Relaxed structures: I4/mcm CuAl2(110) on Fm-3m K2Te(111)

4 cells of CuAl2(110) on 3 of K2Te(111), with [1-11] along [1-21]; the film is strained by +3.9% and +1.8% in the plane and −2.3% along its normal. The learned potential PET-MAD placed the film on the substrate, for up to three pairs of terminations. DFT then relaxed up to 6 Å on each side of the interface, with the rest of the substrate held and the rest of the film rigid, and the same atoms of each slab alone.

The strained slab of I4/mcm CuAl2(110) alone (48 Al and 24 Cu atoms), relaxed in r2SCAN+rVV10:
72
Lattice="0 9.9585 0 -8.6243 -4.9793 0 0 0 24" pbc="T T F"
Al -7.93 -2.957 6.635
Al -3.618 -0.468 6.635
Al -7.929 2.022 6.635
Al -3.617 4.511 6.635
Cu -7.93 -0.468 7.04
Cu -5.774 0.777 7.033
Cu -3.618 2.022 7.04
Cu -1.461 3.266 7.034
Cu -7.929 4.511 7.04
Cu -5.774 5.756 7.033
Cu -3.618 7 7.039
Cu -1.462 8.246 7.033
Al -5.774 -1.713 7.669
Al -1.461 0.777 7.668
Al -5.774 3.267 7.67
Al -1.462 5.757 7.669
Al -7.234 -4.173 9.103
Al -2.922 -1.685 9.103
Al -4.314 0.747 9.104
Al -7.234 0.807 9.103
Al -0.002 3.237 9.104
Al -2.922 3.295 9.103
Al -4.315 5.726 9.103
Al -0.003 8.217 9.103
Al -5.775 -1.712 10.436
Al -1.463 0.777 10.436
Al -5.775 3.267 10.437
Al -1.463 5.757 10.437
Cu -5.775 0.777 11.145
Cu -1.462 3.267 11.145
Cu -5.775 5.756 11.145
Cu -1.462 8.246 11.145
Cu -7.931 -0.468 11.151
Cu -3.619 2.022 11.151
Cu -7.931 4.512 11.151
Cu -3.619 7.001 11.151
Al -7.931 -2.958 11.847
Al -3.618 -0.468 11.847
Al -7.931 2.021 11.847
Al -3.618 4.511 11.847
Al -5.091 -2.898 13.183
Al -6.461 -0.524 13.183
Al -0.779 -0.408 13.183
Al -2.149 1.966 13.183
Al -5.091 2.081 13.183
Al -6.461 4.455 13.183
Al -0.779 4.571 13.183
Al -2.149 6.945 13.183
Al -7.935 -2.955 14.565
Al -3.623 -0.465 14.565
Al -7.935 2.024 14.565
Al -3.623 4.514 14.565
Cu -7.935 -0.465 15.241
Cu -5.779 0.779 15.243
Cu -3.623 2.024 15.241
Cu -1.467 3.268 15.243
Cu -7.935 4.514 15.241
Cu -5.779 5.758 15.243
Cu -3.623 7.004 15.241
Cu -1.467 8.248 15.243
Al -5.78 -1.712 15.919
Al -1.468 0.777 15.919
Al -5.78 3.267 15.919
Al -1.468 5.757 15.919
Al -7.246 -4.151 17.317
Al -2.934 -1.661 17.317
Al -4.313 0.726 17.317
Al -7.246 0.828 17.317
Al -0.001 3.216 17.317
Al -2.934 3.318 17.317
Al -4.313 5.706 17.317
Al -0.001 8.195 17.317

The interface (48 Al, 24 Cu, 24 K and 12 Te atoms), relaxed in r2SCAN+rVV10:
108
Lattice="0 9.9585 0 -8.6243 -4.9793 0 0 0 43.2" pbc="T T F"
K -2.876 -1.657 6.704
K -5.751 3.322 6.704
K -0.001 3.322 6.704
Te -5.75 0.001 7.81
Te 0 0.001 7.81
Te -2.875 4.98 7.81
K -5.741 -3.311 9.023
K -8.616 1.669 9.023
K -2.867 1.669 9.023
K -5.75 0 11.357
K 0 0 11.357
K -2.875 4.979 11.357
Te -5.75 -3.32 12.53
Te -2.875 1.66 12.53
Te 0 6.639 12.53
K -2.875 -1.66 13.704
K -5.75 3.32 13.704
K 0 3.319 13.704
K -5.75 -3.32 16.051
K -2.875 1.66 16.051
K 0 6.639 16.051
Te -2.875 -1.66 17.225
Te -5.75 3.32 17.225
Te 0 3.32 17.225
K -5.75 0 18.398
K 0 0 18.398
K -2.875 4.979 18.398
K -8.611 -1.634 20.832
K -5.746 3.345 20.826
K -2.978 -1.664 20.86
Te -0.042 -0.018 21.708
Te -2.917 5.019 21.76
Te -5.724 -0.058 22.773
K -2.71 1.776 22.855
K -0.084 6.726 22.883
K -5.968 6.435 23.157
Al -5.341 -0.548 25.57
Al -8.312 4.375 25.846
Al -8.485 -0.606 25.865
Al -1.032 1.823 25.923
Al -5.376 4.35 25.908
Al -3.946 2.043 25.975
Al -1.035 6.839 26.002
Al -4.046 7.002 25.972
Al -6.84 -3.126 27.324
Al -2.494 -0.618 27.303
Al -6.84 1.899 27.29
Al -2.528 4.366 27.396
Cu -6.82 -0.622 27.773
Cu -4.677 0.595 27.83
Cu -2.508 1.864 28.013
Cu -0.363 3.119 27.996
Cu -6.837 4.364 27.991
Cu -4.687 5.622 27.976
Cu -2.534 6.87 27.982
Cu -0.351 8.11 28.024
Al -4.692 3.105 28.642
Al -0.34 5.606 28.644
Al -4.684 -1.841 28.654
Al -0.366 0.626 28.652
Al -7.502 -1.88 30
Al -6.121 0.627 29.959
Al -3.227 0.562 30.017
Al -7.486 3.026 30.049
Al -1.833 3.185 30.046
Al -3.21 5.566 30.036
Al -6.143 5.686 30.039
Al -1.852 8.163 30.043
Al -4.676 -1.859 31.361
Al -0.364 0.631 31.361
Al -4.676 3.12 31.361
Al -0.364 5.61 31.361
Cu -6.831 -0.613 32.067
Cu -4.675 0.632 32.067
Cu -2.519 1.877 32.067
Cu -0.363 3.122 32.067
Cu -6.831 4.367 32.067
Cu -4.675 5.612 32.067
Cu -2.519 6.856 32.067
Cu -0.363 8.101 32.067
Al -6.832 -3.103 32.762
Al -2.52 -0.613 32.762
Al -6.832 1.877 32.762
Al -2.52 4.367 32.762
Al -8.289 -0.582 34.101
Al -5.382 -0.643 34.102
Al -1.069 1.847 34.102
Al -3.977 1.907 34.101
Al -5.382 4.336 34.102
Al -8.289 4.397 34.101
Al -1.069 6.826 34.102
Al -3.977 6.887 34.101
Al -6.832 -3.104 35.529
Al -2.519 -0.615 35.529
Al -6.832 1.875 35.529
Al -2.519 4.365 35.529
Cu -6.832 -0.614 36.175
Cu -4.674 0.631 36.175
Cu -2.52 1.876 36.175
Cu -0.362 3.12 36.175
Cu -6.832 4.366 36.175
Cu -4.674 5.61 36.175
Cu -2.52 6.855 36.175
Cu -0.362 8.1 36.175
Al -4.677 -1.857 36.531
Al -0.365 0.632 36.531
Al -4.677 3.122 36.531
Al -0.365 5.612 36.531

The strained slab of I4/mcm CuAl2(110) alone (48 Al and 24 Cu atoms), relaxed in r2SCAN+rVV10:
72
Lattice="0 9.9585 0 -8.6243 -4.9793 0 0 0 24" pbc="T T F"
Al -5.332 -0.658 6.668
Al -8.335 -0.593 6.669
Al -1.022 1.832 6.668
Al -4.022 1.896 6.668
Al -5.333 4.322 6.668
Al -8.335 4.385 6.668
Al -1.021 6.811 6.668
Al -4.024 6.875 6.669
Al -6.834 -3.115 8.109
Al -2.522 -0.626 8.11
Al -6.834 1.864 8.11
Al -2.522 4.353 8.108
Cu -6.834 -0.626 8.741
Cu -2.522 1.864 8.742
Cu -6.834 4.354 8.741
Cu -2.522 6.843 8.74
Cu -4.678 0.619 8.758
Cu -0.366 3.109 8.757
Cu -4.678 5.598 8.758
Cu -0.366 8.088 8.758
Al -4.678 -1.871 9.425
Al -0.365 0.619 9.424
Al -4.677 3.109 9.424
Al -0.366 5.598 9.424
Al -7.521 -1.922 10.816
Al -3.208 0.567 10.817
Al -6.147 0.669 10.817
Al -7.52 3.057 10.817
Al -1.835 3.159 10.817
Al -3.208 5.546 10.816
Al -6.147 5.648 10.817
Al -1.835 8.138 10.817
Al -4.678 -1.874 12.15
Al -0.365 0.616 12.15
Al -4.678 3.105 12.15
Al -0.365 5.595 12.15
Cu -6.833 -0.627 12.856
Cu -4.676 0.617 12.856
Cu -2.52 1.862 12.856
Cu -0.364 3.107 12.856
Cu -6.833 4.352 12.856
Cu -4.676 5.597 12.856
Cu -2.52 6.841 12.856
Cu -0.364 8.086 12.856
Al -6.833 -3.118 13.551
Al -2.521 -0.628 13.551
Al -6.833 1.862 13.551
Al -2.521 4.351 13.551
Al -5.383 -0.658 14.891
Al -8.29 -0.597 14.891
Al -1.071 1.832 14.891
Al -3.978 1.893 14.891
Al -5.383 4.321 14.891
Al -8.29 4.382 14.891
Al -1.071 6.811 14.891
Al -3.978 6.872 14.891
Al -6.833 -3.119 16.318
Al -2.521 -0.63 16.318
Al -6.833 1.86 16.318
Al -2.521 4.35 16.318
Cu -6.834 -0.629 16.964
Cu -4.675 0.616 16.965
Cu -2.522 1.861 16.964
Cu -0.363 3.105 16.965
Cu -6.834 4.351 16.964
Cu -4.675 5.595 16.965
Cu -2.522 6.84 16.964
Cu -0.363 8.085 16.965
Al -4.678 -1.872 17.32
Al -0.366 0.618 17.32
Al -4.678 3.107 17.32
Al -0.366 5.597 17.32
